Relaxed structures from a DFT study of these cases:
- C in place of one Co atom 0.1 Å below the Co/Si-terminated CoSi(100) surface
- C in place of one Co atom 0.9 Å below the Co/Si-terminated CoSi(100) surface
- C in place of one Co atom 3.0 Å below the Co/Si-terminated CoSi(100) surface
- C in place of one Co atom 4.3 Å below the Co/Si-terminated CoSi(100) surface

They can include metastable forms, forms that only their symmetry keeps from distorting, and reference structures, such as a clean host or a free molecule. Many lattices were held, and may come from another functional. Learned potentials proposed many of the starting structures, and made any amorphous part.

A slab (1 C, 39 Co and 40 Si atoms), relaxed in rev-vdW-DF2 with the first 24 atoms held:
80
Lattice="8.833 0 0 0 8.833 0 0 0 23.3" pbc="T T F"
Co 3.776 1.568 5.5
Co 8.193 1.568 5.5
Co 3.776 5.985 5.5
Co 8.193 5.985 5.5
Si 2.903 3.722 5.555
Si 7.319 3.722 5.555
Si 2.903 8.139 5.555
Si 7.319 8.139 5.555
Si 1.514 1.514 6.374
Si 5.93 1.514 6.374
Co 0.64 3.776 6.428
Co 5.056 3.776 6.428
Si 1.514 5.93 6.374
Si 5.93 5.93 6.374
Co 0.64 8.193 6.428
Co 5.056 8.193 6.428
Co 2.848 2.848 7.708
Co 7.265 2.848 7.708
Co 2.848 7.265 7.708
Co 7.265 7.265 7.708
Si 3.722 0.695 7.763
Si 8.139 0.695 7.763
Si 3.722 5.111 7.763
Si 8.139 5.111 7.763
Co 1.577 0.634 8.635
Co 5.99 0.633 8.629
Si 0.691 2.893 8.564
Si 5.103 2.892 8.565
Co 1.577 5.045 8.638
Co 5.99 5.048 8.633
Si 0.69 7.308 8.565
Si 5.101 7.307 8.564
Co 3.769 1.559 9.928
Co 8.202 1.56 9.916
Co 3.77 5.969 9.928
Co 8.198 5.968 9.92
Si 2.904 3.708 9.982
Si 7.326 3.711 9.969
Si 2.897 8.123 9.973
Si 7.322 8.126 9.96
Si 1.515 1.506 10.792
Si 5.93 1.507 10.776
Co 0.656 3.77 10.848
Co 5.056 3.753 10.829
Si 1.509 5.918 10.804
Si 5.925 5.919 10.779
Co 0.636 8.167 10.827
Co 5.054 8.182 10.819
Co 7.271 2.833 12.104
Co 2.83 7.238 12.122
Co 7.247 7.261 12.099
Si 3.713 0.657 12.188
Si 8.139 0.664 12.191
Co 2.85 2.848 12.162
Si 3.713 5.075 12.196
Si 8.142 5.089 12.185
Co 1.566 0.609 12.973
Co 5.976 0.663 13.002
Si 0.695 2.882 13.004
Si 5.145 2.892 13.003
Co 5.988 5.066 12.988
Si 0.698 7.283 13.016
Si 5.11 7.322 12.978
Co 1.536 5.023 13.15
Co 3.747 1.508 14.332
Co 8.214 1.608 14.311
Co 3.787 5.955 14.301
Co 8.056 6.006 14.27
Si 2.985 3.548 14.522
Si 7.414 3.769 14.471
Si 7.237 8.191 14.512
Si 2.814 8.087 14.601
Co 5.202 3.755 15.109
C 2.269 5.056 15.1
Co 0.57 8.22 15.101
Co 5.057 8.196 15.093
Si 1.518 1.409 15.184
Si 5.938 1.547 15.193
Si 5.892 6.016 15.167
Si 0.969 6.148 15.601

A slab (1 C, 39 Co and 40 Si atoms), relaxed in rev-vdW-DF2 with the first 24 atoms held:
80
Lattice="8.833 0 0 0 8.833 0 0 0 23.3" pbc="T T F"
Co 3.776 1.568 5.5
Co 8.193 1.568 5.5
Co 3.776 5.985 5.5
Co 8.193 5.985 5.5
Si 2.903 3.722 5.555
Si 7.319 3.722 5.555
Si 2.903 8.139 5.555
Si 7.319 8.139 5.555
Si 1.514 1.514 6.374
Si 5.93 1.514 6.374
Co 0.64 3.776 6.428
Co 5.056 3.776 6.428
Si 1.514 5.93 6.374
Si 5.93 5.93 6.374
Co 0.64 8.193 6.428
Co 5.056 8.193 6.428
Co 2.848 2.848 7.708
Co 7.265 2.848 7.708
Co 2.848 7.265 7.708
Co 7.265 7.265 7.708
Si 3.722 0.695 7.763
Si 8.139 0.695 7.763
Si 3.722 5.111 7.763
Si 8.139 5.111 7.763
Co 1.578 0.637 8.64
Co 5.989 0.635 8.63
Si 0.691 2.892 8.565
Si 5.101 2.892 8.567
Co 1.577 5.046 8.632
Co 5.992 5.046 8.631
Si 0.688 7.311 8.563
Si 5.104 7.309 8.562
Co 3.769 1.557 9.934
Co 8.202 1.555 9.919
Co 3.776 5.975 9.917
Co 8.194 5.968 9.918
Si 2.902 3.707 9.982
Si 7.323 3.708 9.968
Si 2.901 8.129 9.972
Si 7.318 8.125 9.962
Si 1.518 1.514 10.817
Si 5.927 1.502 10.779
Co 0.646 3.76 10.828
Co 5.055 3.758 10.835
Si 1.511 5.922 10.776
Si 5.931 5.917 10.78
Co 0.643 8.18 10.819
Co 5.052 8.175 10.825
Co 7.261 2.831 12.102
Co 2.83 7.249 12.117
Co 7.254 7.252 12.104
Si 3.717 0.667 12.203
Si 8.139 0.665 12.171
Co 2.863 2.864 12.164
Si 3.735 5.115 12.178
Si 8.14 5.074 12.196
Co 5.985 0.633 12.994
Si 0.698 2.9 13.03
Si 5.141 2.899 13.011
Co 1.556 5.037 13.031
Co 5.987 5.072 13.009
Si 0.674 7.3 12.962
Si 5.102 7.303 12.985
Co 1.575 0.642 13.051
Co 8.155 1.586 14.267
Co 8.155 5.942 14.315
Co 3.73 6.002 14.344
Co 3.82 1.57 14.352
Si 7.372 3.737 14.503
Si 2.919 3.897 14.456
Si 7.266 8.111 14.51
Si 2.859 8.168 14.593
Co 5.143 3.738 15.136
Si 1.494 6.095 15.134
Co 0.598 8.137 15.083
Co 5.084 8.192 15.086
Si 5.99 1.534 15.168
Si 5.909 5.998 15.176
Si 1.217 1.384 15.392
C 2.639 2.47 15.492

A slab (1 C, 39 Co and 40 Si atoms), relaxed in rev-vdW-DF2 with the first 24 atoms held:
80
Lattice="8.833 0 0 0 8.833 0 0 0 23.3" pbc="T T F"
Co 3.776 1.568 5.5
Co 8.193 1.568 5.5
Co 3.776 5.985 5.5
Co 8.193 5.985 5.5
Si 2.903 3.722 5.555
Si 7.319 3.722 5.555
Si 2.903 8.139 5.555
Si 7.319 8.139 5.555
Si 1.514 1.514 6.374
Si 5.93 1.514 6.374
Co 0.64 3.776 6.428
Co 5.056 3.776 6.428
Si 1.514 5.93 6.374
Si 5.93 5.93 6.374
Co 0.64 8.193 6.428
Co 5.056 8.193 6.428
Co 2.848 2.848 7.708
Co 7.265 2.848 7.708
Co 2.848 7.265 7.708
Co 7.265 7.265 7.708
Si 3.722 0.695 7.763
Si 8.139 0.695 7.763
Si 3.722 5.111 7.763
Si 8.139 5.111 7.763
Co 1.575 0.632 8.638
Co 5.991 0.631 8.63
Si 0.688 2.891 8.567
Si 5.104 2.892 8.564
Co 1.576 5.049 8.631
Co 5.991 5.047 8.63
Si 0.691 7.311 8.566
Si 5.104 7.308 8.564
Co 3.775 1.556 9.919
Co 8.195 1.552 9.923
Co 3.773 5.975 9.924
Co 8.2 5.97 9.918
Si 2.896 3.705 9.967
Si 7.315 3.704 9.974
Si 2.91 8.138 9.984
Si 7.325 8.127 9.969
Si 1.511 1.498 10.812
Si 5.926 1.499 10.78
Co 0.639 3.749 10.835
Co 5.05 3.75 10.836
Si 1.521 5.924 10.782
Si 5.932 5.915 10.779
Co 0.655 8.187 10.844
Co 5.062 8.176 10.825
Co 2.848 2.826 12.126
Co 7.228 2.823 12.12
Co 2.875 7.271 12.141
Co 7.267 7.257 12.109
Si 3.744 0.711 12.239
Si 8.143 0.676 12.191
Si 3.726 5.079 12.172
Si 8.13 5.068 12.179
Co 5.963 0.65 13.019
Si 5.018 2.819 13.041
Si 0.719 2.871 13.019
Co 5.981 5.038 12.997
Co 1.569 5.056 12.968
Si 0.689 7.279 12.968
Si 5.145 7.305 12.994
Co 1.59 0.639 13.133
Co 8.106 1.584 14.288
Co 3.806 5.905 14.301
Co 8.142 5.964 14.292
Si 2.885 3.721 14.477
Si 7.273 3.736 14.506
Si 2.961 7.89 14.472
Si 7.31 8.142 14.494
C 2.198 0.503 15.128
Si 5.828 1.592 15.127
Co 0.656 3.833 15.098
Co 5.054 3.756 15.091
Co 0.648 8.13 15.073
Co 5.145 8.156 15.127
Si 5.938 5.939 15.186
Si 1.479 5.957 15.173
Si 1.081 1.767 15.617

A slab (1 C, 39 Co and 40 Si atoms), relaxed in rev-vdW-DF2 with the first 24 atoms held:
80
Lattice="8.833 0 0 0 8.833 0 0 0 23.3" pbc="T T F"
Co 3.776 1.568 5.5
Co 8.193 1.568 5.5
Co 3.776 5.985 5.5
Co 8.193 5.985 5.5
Si 2.903 3.722 5.555
Si 7.319 3.722 5.555
Si 2.903 8.139 5.555
Si 7.319 8.139 5.555
Si 1.514 1.514 6.374
Si 5.93 1.514 6.374
Co 0.64 3.776 6.428
Co 5.056 3.776 6.428
Si 1.514 5.93 6.374
Si 5.93 5.93 6.374
Co 0.64 8.193 6.428
Co 5.056 8.193 6.428
Co 2.848 2.848 7.708
Co 7.265 2.848 7.708
Co 2.848 7.265 7.708
Co 7.265 7.265 7.708
Si 3.722 0.695 7.763
Si 8.139 0.695 7.763
Si 3.722 5.111 7.763
Si 8.139 5.111 7.763
Co 1.574 0.631 8.631
Co 5.993 0.632 8.635
Si 0.687 2.889 8.569
Si 5.109 2.894 8.564
Co 1.574 5.048 8.628
Co 5.994 5.048 8.633
Si 0.688 7.307 8.564
Si 5.104 7.312 8.566
Co 8.194 1.548 9.927
Co 3.784 1.561 9.913
Co 3.778 5.978 9.918
Co 8.191 5.965 9.921
Si 2.904 3.71 9.961
Si 7.315 3.7 9.983
Si 2.909 8.142 9.982
Si 7.315 8.122 9.973
Si 1.518 1.489 10.797
Si 5.93 1.504 10.801
Co 0.642 3.751 10.835
Co 5.061 3.755 10.834
Si 1.515 5.92 10.778
Si 5.927 5.916 10.788
Co 0.633 8.165 10.826
Co 5.06 8.19 10.835
Co 2.874 2.847 12.112
Co 7.252 2.812 12.147
Co 7.24 7.248 12.123
Co 2.845 7.266 12.124
Si 8.119 0.648 12.207
Si 3.752 0.729 12.238
Si 3.734 5.1 12.172
Si 8.126 5.061 12.197
Co 1.6 0.594 13.008
Si 0.76 2.852 12.983
Si 5.075 2.862 13.046
Co 1.558 5.06 12.975
Co 5.993 5.06 13.013
Si 0.648 7.27 12.968
Si 5.102 7.34 12.999
Co 5.948 0.687 13.091
Co 8.298 1.547 14.266
Co 8.1 5.924 14.326
Co 3.742 5.969 14.281
Si 2.955 3.769 14.444
Si 7.338 3.63 14.529
Si 2.753 7.987 14.557
Si 7.206 8.182 14.58
Co 0.555 8.123 15.038
Co 0.807 3.665 15.097
Co 5.089 3.863 15.097
Co 4.975 8.227 15.114
Si 1.643 1.415 15.245
Si 1.433 5.939 15.154
Si 5.884 6.066 15.152
Si 5.022 1.645 15.301
C 3.417 0.694 15.447

A slab (1 C, 39 Co and 40 Si atoms), relaxed in rev-vdW-DF2 with the first 24 atoms held:
80
Lattice="8.833 0 0 0 8.833 0 0 0 23.3" pbc="T T F"
Co 3.776 1.568 5.5
Co 8.193 1.568 5.5
Co 3.776 5.985 5.5
Co 8.193 5.985 5.5
Si 2.903 3.722 5.555
Si 7.319 3.722 5.555
Si 2.903 8.139 5.555
Si 7.319 8.139 5.555
Si 1.514 1.514 6.374
Si 5.93 1.514 6.374
Co 0.64 3.776 6.428
Co 5.056 3.776 6.428
Si 1.514 5.93 6.374
Si 5.93 5.93 6.374
Co 0.64 8.193 6.428
Co 5.056 8.193 6.428
Co 2.848 2.848 7.708
Co 7.265 2.848 7.708
Co 2.848 7.265 7.708
Co 7.265 7.265 7.708
Si 3.722 0.695 7.763
Si 8.139 0.695 7.763
Si 3.722 5.111 7.763
Si 8.139 5.111 7.763
Co 1.579 0.641 8.627
Co 5.994 0.625 8.633
Si 0.68 2.897 8.562
Si 5.111 2.896 8.57
Co 1.568 5.052 8.633
Si 0.681 7.316 8.557
Si 5.108 7.304 8.559
Co 5.999 5.052 8.65
Co 3.8 1.554 9.924
Co 8.183 1.555 9.923
Co 3.791 5.982 9.919
Co 8.172 5.988 9.937
Si 2.913 3.721 9.964
Si 7.301 3.698 9.98
Si 2.918 8.135 9.959
Si 7.281 8.086 10.018
Si 1.531 1.529 10.756
Si 5.937 1.474 10.816
Co 0.629 3.767 10.816
Co 5.055 3.771 10.847
Si 1.498 5.942 10.763
Co 0.63 8.21 10.789
Si 5.982 5.988 10.851
Co 5.081 8.156 10.862
Co 7.234 2.828 12.143
Co 2.835 2.855 12.114
Si 8.069 5.124 12.143
Co 2.822 7.271 12.097
Si 3.75 0.678 12.192
Si 8.173 0.674 12.177
Si 3.689 5.105 12.177
Si 0.624 7.374 12.894
Co 1.607 0.692 12.986
Si 0.673 2.922 12.977
Si 5.096 2.886 12.999
Co 1.512 5.117 12.979
Co 5.962 5.085 12.99
Si 5.118 7.273 13.001
Co 6.047 0.543 13.077
C 7.81 8.276 13.667
Co 8.067 6.102 14.228
Co 3.696 1.586 14.3
Co 8.13 1.599 14.312
Co 3.639 5.995 14.295
Si 2.851 3.76 14.499
Si 7.258 3.778 14.543
Si 2.795 8.16 14.522
Co 0.534 8.284 14.999
Co 0.627 3.842 15.07
Co 5.051 3.782 15.11
Si 5.804 5.986 15.145
Si 1.387 6.065 15.124
Si 1.458 1.633 15.169
Si 5.828 1.592 15.183
Co 4.952 8.181 15.155
Si 7.151 8.176 15.443

A slab (1 C, 39 Co and 40 Si atoms), relaxed in rev-vdW-DF2 with the first 24 atoms held:
80
Lattice="8.833 0 0 0 8.833 0 0 0 23.3" pbc="T T F"
Co 3.776 1.568 5.5
Co 8.193 1.568 5.5
Co 3.776 5.985 5.5
Co 8.193 5.985 5.5
Si 2.903 3.722 5.555
Si 7.319 3.722 5.555
Si 2.903 8.139 5.555
Si 7.319 8.139 5.555
Si 1.514 1.514 6.374
Si 5.93 1.514 6.374
Co 0.64 3.776 6.428
Co 5.056 3.776 6.428
Si 1.514 5.93 6.374
Si 5.93 5.93 6.374
Co 0.64 8.193 6.428
Co 5.056 8.193 6.428
Co 2.848 2.848 7.708
Co 7.265 2.848 7.708
Co 2.848 7.265 7.708
Co 7.265 7.265 7.708
Si 3.722 0.695 7.763
Si 8.139 0.695 7.763
Si 3.722 5.111 7.763
Si 8.139 5.111 7.763
Co 1.572 0.63 8.634
Co 5.996 0.63 8.63
Si 0.686 2.897 8.561
Si 5.107 2.904 8.568
Co 1.568 5.056 8.636
Si 0.679 7.313 8.568
Si 5.11 7.301 8.556
Co 5.998 5.052 8.65
Co 3.792 1.557 9.912
Co 8.188 1.56 9.913
Co 3.801 5.974 9.924
Co 8.171 5.984 9.946
Si 2.907 8.125 9.95
Si 2.917 3.721 9.967
Si 7.31 3.707 9.975
Si 7.285 8.088 10.021
Si 1.519 1.512 10.766
Si 5.938 1.508 10.782
Co 0.635 3.756 10.808
Si 1.499 5.928 10.778
Co 0.602 8.184 10.841
Co 5.084 8.162 10.819
Co 5.073 3.8 10.863
Si 5.999 5.98 10.876
Co 2.848 2.847 12.109
Co 7.238 2.861 12.137
Co 2.851 7.26 12.079
Si 3.74 0.681 12.153
Si 8.138 0.692 12.168
Si 3.718 5.092 12.19
Si 8.101 5.114 12.151
Si 5.119 7.282 12.906
Co 6.015 0.625 12.966
Co 1.589 0.652 12.97
Si 0.674 2.903 12.965
Si 5.115 2.91 13.013
Co 1.549 5.06 12.98
Si 0.738 7.33 12.969
Co 6.024 5.177 13.166
Co 8.212 6.065 14.208
Co 3.731 1.506 14.274
Co 8.137 1.589 14.296
Co 3.647 5.951 14.298
Si 2.855 3.67 14.48
Si 2.899 8.127 14.523
Si 7.372 8.275 14.529
Si 7.253 3.717 14.638
C 6.445 6.58 14.677
Co 5.136 8.058 15.002
Si 1.483 1.581 15.139
Co 0.656 3.772 15.071
Co 0.704 8.225 15.085
Si 5.868 1.479 15.17
Co 5.023 3.598 15.166
Si 1.476 5.996 15.164
Si 5.305 5.692 15.846

A slab (1 C, 39 Co and 40 Si atoms), relaxed in rev-vdW-DF2 with the first 24 atoms held:
80
Lattice="8.833 0 0 0 8.833 0 0 0 23.3" pbc="T T F"
Co 3.776 1.568 5.5
Co 8.193 1.568 5.5
Co 3.776 5.985 5.5
Co 8.193 5.985 5.5
Si 2.903 3.722 5.555
Si 7.319 3.722 5.555
Si 2.903 8.139 5.555
Si 7.319 8.139 5.555
Si 1.514 1.514 6.374
Si 5.93 1.514 6.374
Co 0.64 3.776 6.428
Co 5.056 3.776 6.428
Si 1.514 5.93 6.374
Si 5.93 5.93 6.374
Co 0.64 8.193 6.428
Co 5.056 8.193 6.428
Co 2.848 2.848 7.708
Co 7.265 2.848 7.708
Co 2.848 7.265 7.708
Co 7.265 7.265 7.708
Si 3.722 0.695 7.763
Si 8.139 0.695 7.763
Si 3.722 5.111 7.763
Si 8.139 5.111 7.763
Si 5.087 7.32 8.525
Co 1.576 0.622 8.638
Co 5.978 0.631 8.587
Si 0.683 2.878 8.566
Si 5.107 2.896 8.558
Co 1.575 5.032 8.632
Si 0.704 7.292 8.58
Co 5.995 5.072 8.667
Co 3.806 1.511 9.925
Co 8.182 1.523 9.936
Co 3.796 5.985 9.903
Si 2.913 3.693 9.965
Si 7.321 3.698 9.989
Co 8.183 5.966 9.962
Si 2.965 8.138 10.007
Si 7.361 8.136 9.954
Si 5.912 1.439 10.757
Si 1.525 1.482 10.781
Co 0.656 3.726 10.832
Co 5.07 3.749 10.815
Si 1.525 5.898 10.792
Si 5.923 5.977 10.824
Co 0.666 8.146 10.841
C 6.077 7.934 11.348
Si 3.76 0.586 12.099
Co 2.877 2.796 12.101
Co 7.28 2.781 12.123
Co 2.881 7.224 12.112
Si 8.25 0.648 12.222
Si 8.195 5 12.24
Si 3.758 5.07 12.177
Co 7.462 7.156 12.362
Co 6.018 0.467 12.856
Co 1.643 0.604 13.022
Si 0.745 2.845 13.016
Si 5.147 2.849 12.964
Co 1.634 5.011 13.034
Co 6.015 5.047 12.995
Si 5.06 7.244 12.969
Si 0.803 7.261 13.072
Co 3.809 1.493 14.246
Co 8.191 1.49 14.322
Co 3.756 5.908 14.339
Co 8.228 5.875 14.381
Si 2.956 3.652 14.517
Si 7.373 3.667 14.545
Si 2.946 8.106 14.576
Si 7.378 8.075 14.622
Si 5.953 1.49 15.115
Co 0.753 3.715 15.128
Co 5.159 3.71 15.079
Co 5.15 8.135 15.08
Si 1.542 1.528 15.181
Si 1.54 5.94 15.224
Si 5.941 5.944 15.158
Co 0.754 8.159 15.161

A slab (1 C, 39 Co and 40 Si atoms), relaxed in rev-vdW-DF2 with the first 24 atoms held:
80
Lattice="8.833 0 0 0 8.833 0 0 0 23.3" pbc="T T F"
Co 3.776 1.568 5.5
Co 8.193 1.568 5.5
Co 3.776 5.985 5.5
Co 8.193 5.985 5.5
Si 2.903 3.722 5.555
Si 7.319 3.722 5.555
Si 2.903 8.139 5.555
Si 7.319 8.139 5.555
Si 1.514 1.514 6.374
Si 5.93 1.514 6.374
Co 0.64 3.776 6.428
Co 5.056 3.776 6.428
Si 1.514 5.93 6.374
Si 5.93 5.93 6.374
Co 0.64 8.193 6.428
Co 5.056 8.193 6.428
Co 2.848 2.848 7.708
Co 7.265 2.848 7.708
Co 2.848 7.265 7.708
Co 7.265 7.265 7.708
Si 3.722 0.695 7.763
Si 8.139 0.695 7.763
Si 3.722 5.111 7.763
Si 8.139 5.111 7.763
Co 1.568 0.647 8.626
Si 0.679 2.888 8.557
Si 5.119 2.899 8.568
Co 1.554 5.029 8.602
Si 0.695 7.306 8.568
Si 5.094 7.33 8.605
Co 6.017 0.615 8.667
Co 5.973 5.088 8.651
Co 3.808 1.554 9.921
Co 8.213 1.555 9.927
Co 3.604 5.828 9.874
Co 8.175 5.989 9.934
Si 2.983 8.203 9.94
Si 2.872 3.655 9.973
Si 7.309 3.697 9.97
Si 7.392 8.16 10.004
C 4.582 7.229 10.659
Si 1.525 1.505 10.796
Si 5.918 1.465 10.815
Co 0.634 3.744 10.828
Co 5.076 3.761 10.83
Si 1.48 5.903 10.786
Si 5.969 5.92 10.826
Co 0.721 8.162 10.828
Co 3.035 7.252 11.987
Si 3.84 0.68 12.146
Co 2.871 2.818 12.126
Co 7.291 2.833 12.129
Co 7.37 7.285 12.146
Si 8.196 0.669 12.194
Si 3.751 5.017 12.226
Si 8.184 5.086 12.209
Co 1.672 0.623 12.998
Co 6.033 0.642 12.994
Si 0.735 2.895 13.007
Si 5.164 2.908 13.008
Co 1.615 5.08 13.004
Co 6.027 5.099 12.995
Si 0.796 7.304 12.998
Si 5.189 7.364 12.957
Co 3.79 1.575 14.302
Co 8.197 1.566 14.309
Co 3.799 6.014 14.288
Co 8.212 5.979 14.321
Si 2.949 3.749 14.549
Si 7.366 3.748 14.544
Si 7.39 8.153 14.518
Si 2.976 8.167 14.556
Co 0.744 3.783 15.112
Co 5.152 3.809 15.097
Co 0.759 8.203 15.101
Co 5.178 8.226 15.118
Si 1.538 1.582 15.158
Si 5.949 1.609 15.176
Si 1.542 6.003 15.174
Si 5.954 6.024 15.159
